Relaxed crystal structures

ThB2O5 (P21/c), relaxed in r2SCAN:
{"group": "P2_1/c", "cell": {"a": 4.742, "b": 7.387, "c": 9.251, "beta": 92.11}, "sites": [["Th", "4e", -0.0074, 0.1193, 0.3218], ["B", "4e", 0.4664, 0.2609, 0.0806], ["B", "4e", 0.5244, 0.4101, 0.3405], ["O", "4e", 0.2329, 0.3832, 0.0426], ["O", "4e", 0.6334, 0.2824, 0.4532], ["O", "4e", 0.6625, 0.3449, 0.1978], ["O", "4e", 0.3551, 0.0935, 0.1459], ["O", "4e", 0.225, 0.4054, 0.329]]}

SnB2O5 (P21/c), relaxed in r2SCAN:
{"group": "P2_1/c", "cell": {"a": 4.378, "b": 6.967, "c": 8.896, "beta": 90.59}, "sites": [["Sn", "4e", -0.0067, 0.1155, 0.3294], ["B", "4e", 0.4688, 0.2704, 0.0756], ["B", "4e", 0.5359, 0.416, 0.33], ["O", "4e", 0.2284, 0.4001, 0.0299], ["O", "4e", 0.6483, 0.2816, 0.4437], ["O", "4e", 0.6877, 0.3455, 0.19], ["O", "4e", 0.3253, 0.105, 0.1518], ["O", "4e", 0.2098, 0.4194, 0.3216]]}

BeGe2O5 (Pnnm), relaxed in r2SCAN:
{"group": "Pnnm", "cell": {"a": 7.531, "b": 7.916, "c": 5.582}, "sites": [["Ge", "4e", 0, 0, 0.2518], ["Ge", "4g", 0.363, 0.1271, 0.5], ["Be", "4g", 0.2476, 0.2458, 0], ["O", "4g", 0.4108, 0.3681, 0.5], ["O", "4g", 0.4249, 0.3611, 0], ["O", "4g", 0.0996, 0.3901, 0], ["O", "8h", 0.2251, 0.1276, 0.2404]]}

HfB2O5 (C2/c), relaxed in r2SCAN:
{"group": "C2/c", "cell": {"a": 11.47, "b": 6.405, "c": 9.379, "beta": 105.11}, "sites": [["Hf", "8f", 0.2081, 0.2044, 0.3058], ["B", "8f", 0.0149, 0.2412, 0.4841], ["B", "8f", 0.1286, 0.3003, 0.8543], ["O", "8f", 0.0637, 0.1743, 0.1399], ["O", "8f", 0.0269, 0.3183, 0.9017], ["O", "8f", 0.1379, 0.2412, 0.5003], ["O", "8f", 0.1782, 0.47, 0.8021], ["O", "8f", 0.1905, 0.1226, 0.8396]]}
